Relaxed surfaces of GaAgMg2S4 (Pmn21)

Miller indices refer to the conventional cell with roughly a = 8.0 Å, b = 6.8 Å, c = 6.5 Å. A slab's termination, or an adsorbate's site, needn't be the most stable one. Unless it was free, the lattice is the bulk crystal's, which may come from another functional.

A (110) slab with H added as an adsorbate (4 Ag, 4 Ga, 1 H, 8 Mg and 16 S atoms), relaxed in RPBE with the first 20 atoms held:
33
Lattice="6.6113 0 0 0 10.7551 0 0 0 24.0571" pbc="T T F"
S 0.644 10.231 5.949
S 4.202 7.399 6.409
Ag 2.98 9.57 6.396
Mg 6.427 8.186 6.895
S 0.807 2.997 7.267
Ga 0.085 0.844 7.687
S 4.324 0.78 7.774
Mg 3.153 2.883 7.767
S 1.055 6.715 8.407
Ga 3.391 6.82 8.452
Mg 0.055 4.541 9.047
S 4.178 4.676 9.013
S 0.874 0.06 9.775
Mg 3.376 10.584 9.87
S 4.058 8.221 10.215
Ag 0.065 8.342 10.219
Ag 3.371 3.692 11.338
S 0.752 3.812 11.342
Mg 0.07 1.449 11.687
S 4.18 1.218 11.782
Mg 3.358 7.481 12.513
S 0.867 7.343 12.587
Ga 0.084 5.169 13.142
S 4.338 5.298 13.162
Mg 6.455 9.152 13.821
S 0.932 0.573 13.913
Ga 3.574 0.507 13.978
S 4.108 8.997 14.345
Mg 3.137 4.229 14.997
Ag 5.787 1.919 15.146
S 0.762 4.425 15.152
S 4.331 3.079 16.812
H 3.323 2.192 17.004

A (110) slab with H added as an adsorbate (4 Ag, 4 Ga, 1 H, 8 Mg and 16 S atoms), relaxed in RPBE with the first 20 atoms held:
33
Lattice="6.6113 0 0 0 10.7551 0 0 0 24.0571" pbc="T T F"
S 0.644 10.231 5.949
S 4.202 7.399 6.409
Ag 2.98 9.57 6.396
Mg 6.427 8.186 6.895
S 0.807 2.997 7.267
Ga 0.085 0.844 7.687
S 4.324 0.78 7.774
Mg 3.153 2.883 7.767
S 1.055 6.715 8.407
Ga 3.391 6.82 8.452
Mg 0.055 4.541 9.047
S 4.178 4.676 9.013
S 0.874 0.06 9.775
Mg 3.376 10.584 9.87
S 4.058 8.221 10.215
Ag 0.065 8.342 10.219
Ag 3.371 3.692 11.338
S 0.752 3.812 11.342
Mg 0.07 1.449 11.687
S 4.18 1.218 11.782
Mg 3.329 7.522 12.523
S 0.855 7.355 12.581
S 4.275 5.335 13.207
Ga 0.095 5.145 13.278
S 1.045 0.477 13.761
Mg 6.428 9.128 13.764
Ga 3.43 0.519 13.886
S 4.094 9.112 14.33
Mg 3.103 4.163 14.94
Ag 6.125 1.794 15.095
S 3.796 1.949 15.673
S 1.268 5.32 16.025
H 0.747 4.208 16.599

A (110) slab with H added as an adsorbate (4 Ag, 4 Ga, 1 H, 8 Mg and 16 S atoms, net moment 1 μB), relaxed in RPBE with the first 20 atoms held:
33
Lattice="6.6113 0 0 0 10.7551 0 0 0 24.0571" pbc="T T F"
S 0.644 10.231 5.949
S 4.202 7.399 6.409
Ag 2.98 9.57 6.396
Mg 6.427 8.186 6.895
S 0.807 2.997 7.267
Ga 0.085 0.844 7.687
S 4.324 0.78 7.774
Mg 3.153 2.883 7.767
S 1.055 6.715 8.407
Ga 3.391 6.82 8.452
Mg 0.055 4.541 9.047
S 4.178 4.676 9.013
S 0.874 0.06 9.775
Mg 3.376 10.584 9.87
S 4.058 8.221 10.215
Ag 0.065 8.342 10.219
Ag 3.371 3.692 11.338
S 0.752 3.812 11.342
Mg 0.07 1.449 11.687
S 4.18 1.218 11.782
Mg 3.323 7.527 12.524
S 0.852 7.332 12.587
S 4.28 5.346 13.19
Ga 0.08 5.12 13.284
S 1.046 0.465 13.761
Mg 6.44 9.104 13.796
Ga 3.431 0.52 13.886
S 4.096 9.114 14.329
Mg 3.121 4.188 14.95
Ag 6.135 1.835 15.062
S 3.806 1.962 15.66
S 1.37 5.427 16.062
H 0.804 4.35 16.657

A (110) slab (4 Ag, 4 Ga, 8 Mg and 16 S atoms), relaxed in RPBE with the first 20 atoms held:
32
Lattice="6.6113 0 0 0 10.7551 0 0 0 24.0571" pbc="T T F"
S 0.644 10.231 5.949
S 4.202 7.399 6.409
Ag 2.98 9.57 6.396
Mg 6.427 8.186 6.895
S 0.807 2.997 7.267
Ga 0.085 0.844 7.687
S 4.324 0.78 7.774
Mg 3.153 2.883 7.767
S 1.055 6.715 8.407
Ga 3.391 6.82 8.452
Mg 0.055 4.541 9.047
S 4.178 4.676 9.013
S 0.874 0.06 9.775
Mg 3.376 10.584 9.87
S 4.058 8.221 10.215
Ag 0.065 8.342 10.219
Ag 3.371 3.692 11.338
S 0.752 3.812 11.342
Mg 0.07 1.449 11.687
S 4.18 1.218 11.782
S 0.872 7.362 12.543
Mg 3.36 7.498 12.512
Ga 0.081 5.217 13.103
S 4.355 5.317 13.144
S 1.019 0.504 13.785
Mg 6.459 9.156 13.789
Ga 3.394 0.441 13.874
S 4.114 9.041 14.294
Mg 3.116 3.859 14.671
Ag 6.299 2.463 15.158
S 0.888 4.644 15.151
S 3.954 1.814 15.607

A (110) slab (4 Ag, 4 Ga, 8 Mg and 16 S atoms), relaxed in r2SCAN:
32
Lattice="6.4906 0 0 0 10.5408 0 0 0 23.8796" pbc="T T F"
S 0.662 10.016 7.194
S 4.101 7.238 7.648
Ag 2.983 9.437 7.738
Mg 6.307 7.997 8.092
S 0.773 2.943 8.476
Ga 0.089 0.822 8.886
Mg 3.096 2.849 8.931
S 4.255 0.773 8.995
S 1.03 6.588 9.624
Ga 3.321 6.681 9.664
Mg 0.043 4.451 10.245
S 4.087 4.581 10.229
S 0.853 0.055 10.939
Mg 3.307 10.377 11.055
S 3.982 8.057 11.386
Ag 0.05 8.19 11.389
Ag 3.295 3.597 12.491
S 0.737 3.729 12.493
Mg 0.062 1.41 12.825
S 4.098 1.191 12.941
Mg 3.288 7.335 13.635
S 0.841 7.205 13.651
Ga 0.076 5.106 14.215
S 4.275 5.199 14.256
S 1.009 0.473 14.885
Mg 6.341 8.938 14.948
Ga 3.335 0.425 14.994
S 4.018 8.844 15.404
Mg 3.062 3.79 15.787
Ag 6.228 2.35 16.142
S 0.855 4.549 16.232
S 3.907 1.771 16.686

A (010) slab (4 Ag, 4 Ga, 8 Mg and 16 S atoms), relaxed in r2SCAN:
32
Lattice="6.4906 0 0 0 8.0818 0 0 0 25.9821" pbc="T T F"
S 3.739 4.041 7.022
S 4.216 0 7.418
Ag 6.035 4.041 7.808
Ga 6.297 0 8.019
Mg 3.348 2.132 8.334
Mg 3.348 5.95 8.334
S 0.831 1.904 8.479
S 0.831 6.178 8.479
S 4.101 2.163 10.723
S 4.101 5.919 10.723
Mg 0.059 2.035 10.844
Mg 0.059 6.046 10.844
S 1.055 4.041 11.742
Ga 3.343 4.041 11.763
Ag 3.297 0 11.856
S 0.746 0 12.022
S 3.991 4.041 13.96
Ag 0.052 4.041 14.126
Ga 0.097 0 14.219
S 4.3 0 14.24
Mg 3.305 2.005 15.138
Mg 3.305 6.076 15.138
S 0.856 1.878 15.259
S 0.856 6.204 15.259
S 4.077 2.137 17.503
S 4.077 5.945 17.503
Mg 0.102 1.909 17.648
Mg 0.102 6.173 17.648
Ga 3.051 4.041 17.963
Ag 2.79 0 18.174
S 0.971 4.041 18.564
S 0.493 0 18.961

A (100) slab (4 Ag, 4 Ga, 8 Mg and 16 S atoms), relaxed in r2SCAN with the first 16 atoms held:
32
Lattice="6.4906 0 0 0 6.767 0 0 0 28.6957" pbc="T T F"
Ga 0.004 1.201 11.241
S 4.213 1.284 11.241
Ag 3.238 5.66 11.241
S 0.68 5.791 11.241
S 0.796 2.243 13.109
Mg 0.002 4.562 13.247
Mg 3.247 2.205 13.276
S 4.041 4.524 13.414
S 3.925 0.976 15.282
Ag 6.483 1.107 15.282
S 0.968 5.483 15.282
Ga 3.249 5.566 15.282
S 4.041 4.524 17.15
Mg 3.247 2.205 17.288
Mg 0.002 4.562 17.316
S 0.796 2.243 17.455
S 3.871 1.025 7.141
S 0.971 5.329 7.08
Ag 6.263 0.657 7.674
Ga 2.976 5.891 7.703
S 4.077 4.509 9.079
Mg 3.26 2.204 9.169
Mg 0.05 4.568 9.185
S 0.805 2.237 9.385
Ga 0 1.206 19.343
S 4.191 1.249 19.32
S 0.707 5.791 19.322
Ag 3.338 5.5 19.46
Mg 3.082 2.673 20.936
Mg 6.147 4.381 21.001
S 0.734 2.221 21.235
S 3.958 4.675 21.749

A (120) slab (8 Ag, 8 Ga, 16 Mg and 32 S atoms), relaxed in r2SCAN:
64
Lattice="6.4906 0 0 0 17.523 0 0 0 26.2285" pbc="T T F"
S 4.213 15.281 7.205
S 0.74 17.507 7.417
S 4.085 4.477 7.808
Ga 6.304 15.553 7.815
Mg 3.069 17.242 7.939
S 0.713 7.229 8.244
S 3.806 11.441 8.327
Mg 6.278 5.075 8.509
Ag 3.079 6.615 8.642
Mg 3.352 13.646 8.897
S 0.822 13.961 8.932
Ag 6.069 11.562 9.165
S 4.079 1.171 9.5
S 1.021 3.255 9.527
Mg 0.024 1.074 9.561
Ga 3.309 3.375 9.574
Ga 0.095 7.963 10.262
Mg 3.345 10.248 10.317
S 4.291 7.987 10.405
S 0.895 10.073 10.639
S 4.074 14.624 11.087
Mg 0.041 14.766 11.163
Ag 3.264 17.042 11.32
S 0.706 17.123 11.41
S 3.986 4.151 11.617
Ag 0.061 4.172 11.777
Mg 3.308 6.489 12.046
S 0.857 6.611 11.98
S 4.089 11.186 12.557
Mg 0.049 11.021 12.713
S 1.025 13.271 12.77
Ga 3.312 13.296 12.797
Ga 0.067 0.5 13.431
S 4.27 0.525 13.459
Mg 3.295 2.774 13.515
S 0.844 2.609 13.671
S 4.102 7.184 14.249
Mg 0.063 7.306 14.183
Ag 3.306 9.623 14.452
S 0.741 9.645 14.612
S 3.952 14.196 14.818
Ag 0.019 14.277 14.908
Mg 3.286 16.552 15.065
S 0.828 16.694 15.142
S 4.141 3.722 15.59
S 1.045 5.808 15.824
Mg 0.1 3.547 15.912
Ga 3.341 5.833 15.966
Ga 0.064 10.42 16.654
S 4.266 10.541 16.702
S 0.834 12.625 16.728
Mg 3.27 12.722 16.668
Ag 2.824 2.233 17.064
Mg 0.107 0.149 17.331
S 4.068 17.357 17.297
Ag 6.325 7.181 17.586
Mg 3.033 8.72 17.72
S 0.56 2.355 17.901
S 3.958 6.567 17.984
Mg 6.314 14.076 18.289
S 0.84 9.319 18.42
Ga 3.058 15.766 18.413
S 3.985 13.811 18.812
S 0.968 16.037 19.024
